Computed properties of Pt2AsTe (P-6m2)

This crystal was modelled from Pd2AsTe (P-6m2; itself a constructed crystal) by replacing Pd by Pt.

How was it computed?
r2SCAN: meta-GGA DFT (our DFT code), gave the structure
HSE06: hybrid DFT (our DFT code), relaxed for itself

Computing times, on virtual CPUs of a shared AMD EPYC server
Method | k-points | One run
r2SCAN (our DFT code) | 11×11×7 | 33 s on 1 CPU
mBEEF (VASP) | 11×11×7 | not given
SCAN (VASP) | 11×11×7 | not given
HSE06 (our DFT code) | 9×9×6 | 40 s on 4 CPUs
HISS (our DFT code) | 9×9×6 | 50 s on 4 CPUs
One run is the wall time to compute the 4-atom cell from scratch, at fixed geometry with those k-points, plus any analysis of its bands, orbitals and charges, which differs between methods.

A machine-learned potential finds that this structure, once disturbed, distorts and gains at least 25 meV per atom. The plasma energy is the unscreened one, from the bands' slopes on the Fermi surface, which was sampled on a fine grid of its own, and not on the k-mesh. It is not the plasmon's energy, which is shifted by transitions between bands. Among metals that have been measured, Drude fits to optical data mostly come within 10% of such values for simple and noble metals. They are up to about 40% lower for transition metals and their compounds, and lower still for strongly correlated ones. The mean over directions is a root mean square. Spin-orbit coupling can matter with Pt: in tests on metals with 5d elements, it lowered the plasma energy by 5% typically and 17% at most. The product ρλ of resistivity and mean free path follows from the Fermi surface alone, which was sampled on a fine grid of its own, and not on the k-mesh. It assumes one mean free path λ for all electrons, and gives neither ρ nor λ by itself. The smaller it is, the less resistivity a thin film's or wire's surfaces add. As a guide to real films it is rough: among metals that have been measured, fits to resistivity against thickness match it for some, and are larger for most, at times tenfold. The mean over directions is a harmonic one. Spin-orbit coupling can matter with Pt: in tests on W and Pt, it raised ρλ by 10 to 25%. HSE06 tends to make a metal's bands too wide and its moments too large, so a GGA is often nearer to measurement.

Where are the atoms?
The crystal is hexagonal (P-6m2). Its primitive cell in extended XYZ format, in Å:
4
Lattice="4.0528 0 0 -2.0264 3.5098 0 0 0 5.5983" pbc="T T T"
As 0 2.34 0
Pt 0 0 1.341
Pt 0 0 4.257
Te 2.026 1.17 2.799

What does the calculation predict?
Property | r2SCAN | HSE06
Formation energy (eV/atom) | −0.185 | −0.274
Volume per atom (Å³) | 19.91 | 19.66
Drude plasma energy (mean over directions), in eV | 6.37 | n/a
Resistivity times mean free path, ρλ (mean over directions), in 10⁻¹⁶ Ω m² | 9.20 | n/a

It has no band gap in r2SCAN. It has none in HSE06 or HISS either.

What is known of its stability?
At 0 K, PBEsol in our DFT code finds it unstable against strain, though the hybrid HISS in our DFT code finds no imaginary vibration at the zone centre.